Relaxed structures: Cmcm Sr3Sn2O7(100) on P42/nmc ZrO2(001)

2 cells of Sr3Sn2O7(100) on 5 of ZrO2(001), with [011] along [120]; the film is strained by −0.4% and −1.8% in the plane and +1.1% along its normal. The learned potential PET-MAD placed the film on the substrate, for up to three pairs of terminations. DFT then relaxed up to 6 Å on each side of the interface, with the rest of the substrate held and the rest of the film rigid, and the same atoms of each slab alone.

The strained slab of Cmcm Sr3Sn2O7(100) alone (56 O, 16 Sn and 24 Sr atoms), relaxed in r2SCAN+rVV10:
96
Lattice="3.5958 7.1917 0 -7.1917 3.5958 0 0 0 32" pbc="T T F"
O -0.761 3.671 6.757
O -4.853 5.305 6.759
O 0.543 7.096 6.759
O -2.558 9.074 6.758
Sr -0.108 1.154 6.922
Sr -3.861 2.914 6.922
Sr 1.527 4.703 6.92
Sr -1.909 6.556 6.922
O -2.284 2.046 8.597
O -2.658 4.918 8.599
O 2.738 6.718 8.607
O -4.081 7.442 8.592
Sn -1.045 3.672 8.782
Sn -4.623 5.48 8.784
Sn 0.77 7.276 8.783
Sn -2.843 9.069 8.783
O 0.6 2.444 9.033
O -5.201 3.508 9.037
O 0.192 5.304 9.036
O -1.199 7.836 9.03
Sr -0.094 0.878 10.841
Sr -3.707 2.671 10.843
O -1.369 3.581 10.822
Sr 1.686 4.468 10.842
O -4.313 5.611 10.821
Sr -1.889 6.272 10.841
O 1.077 7.408 10.821
O -3.164 8.973 10.822
O 0.778 2.741 12.565
O -5.52 3.638 12.558
O -0.126 5.435 12.558
O -1.02 8.135 12.565
Sn -1.026 3.633 12.859
Sn -4.615 5.436 12.859
Sn 0.779 7.234 12.859
Sn -2.823 9.027 12.859
O -1.916 1.835 13.113
O -2.823 4.529 13.1
O 2.571 6.327 13.1
O -3.714 7.229 13.113
Sr -0.086 0.945 14.713
Sr -3.756 2.726 14.713
Sr 1.637 4.524 14.713
Sr -1.884 6.339 14.713
O -0.753 3.735 14.905
O -4.887 5.334 14.904
O 0.506 7.132 14.904
O -2.551 9.128 14.905
O -0.397 0.844 17.117
O -3.447 2.833 17.117
O 1.947 4.63 17.117
O -2.195 6.238 17.117
Sr -1.061 3.626 17.309
Sr -4.579 5.441 17.309
Sr 0.815 7.239 17.309
Sr -2.859 9.02 17.309
O 0.778 2.736 18.911
O -5.518 3.634 18.918
O -0.124 5.432 18.918
O -1.02 8.13 18.911
Sn -0.12 0.942 19.163
Sn -3.723 2.734 19.163
Sn 1.671 4.532 19.163
Sn -1.918 6.336 19.163
O -1.922 1.837 19.457
O -2.819 4.534 19.463
O 2.574 6.332 19.463
O -3.72 7.231 19.457
O 0.23 1.066 21.193
O -4.072 2.604 21.193
Sr -1.052 3.631 21.184
O 1.321 4.401 21.193
Sr -4.593 5.449 21.184
O -1.567 6.46 21.193
Sr 0.801 7.247 21.184
Sr -2.85 9.025 21.184
O -1.915 1.847 22.92
O -2.831 4.539 22.903
O 2.562 6.337 22.903
O -3.713 7.241 22.92
Sn -0.117 0.941 23.227
Sn -3.724 2.733 23.227
Sn 1.67 4.531 23.227
Sn -1.915 6.334 23.227
O 0.786 2.73 23.493
O -5.523 3.622 23.466
O -0.129 5.42 23.466
O -1.012 8.124 23.493
Sr -1.099 3.622 25.044
Sr -4.539 5.445 25.043
Sr 0.855 7.243 25.043
Sr -2.897 9.016 25.044
O -0.41 0.817 25.242
O -3.433 2.851 25.243
O 1.961 4.649 25.243
O -2.208 6.211 25.242
